Crystal record: Na3LiCa2N2I2 (Fmmm)

Na3LiCa2N2I2 was derived from Na2CaNI (P4/mmm; itself a randomly generated crystal) by replacing 25% of the Na by Li in an ordered pattern.

Method
PBEsol: plane-wave DFT (Quantum ESPRESSO), gave the structure
HSE06: hybrid DFT (VASP), at the PBEsol geometry
PET-MAD-S 1.6: machine-learned potential, relaxed for itself

Computing times, on virtual CPUs of a shared Intel Xeon server
Method | k-points | One run
PBEsol (Quantum ESPRESSO) | 5×5×5 | 3.2 min on 2 CPUs
HSE06 (VASP) | 3×3×3 | not given
PET-MAD-S 1.6 | n/a | under 1 s on 1 CPU
One run is the wall time to compute the 10-atom cell from scratch, at fixed geometry with those k-points, plus any analysis of its bands, orbitals and charges, which differs between methods.

Spin-orbit coupling is left out of the properties listed below, though the crystal holds I. The formation energy's elemental references include the I2 molecule.

Structure
data_Na3LiCa2N2I2
_symmetry_space_group_name_H-M 'Fmmm'
_symmetry_Int_Tables_number 69
_cell_length_a 8.984
_cell_length_b 9.428
_cell_length_c 9.905
_cell_angle_alpha 90
_cell_angle_beta 90
_cell_angle_gamma 90
loop_
_atom_site_label
_atom_site_fract_x
_atom_site_fract_y
_atom_site_fract_z
N1 0.2315 0 0
Li1 0 0 0
Na1 0 0 0.5
Na2 0.25 0 0.25
Ca1 0.25 0.25 0
I1 0 0.25 0.25

Properties
Property | Method and value
Band gap (eV) | PBEsol gives 0.11, HSE06 gives 1.16
Formation energy (eV/atom) | PBEsol gives −0.742, PET-MAD-S 1.6 gives −0.856
Volume per atom (Å³) | PBEsol gives 20.97, PET-MAD-S 1.6 gives 21.23
Bulk modulus (GPa) | PBEsol gives 39, PET-MAD-S 1.6 gives 39
Shear modulus (GPa) | PBEsol gives 29, PET-MAD-S 1.6 gives 32

The PBEsol gap is so narrow that the bands may be crossed or inverted.

Stability
At 0 K, PET-MAD-S 1.6 finds no imaginary vibration in a supercell of 80 atoms.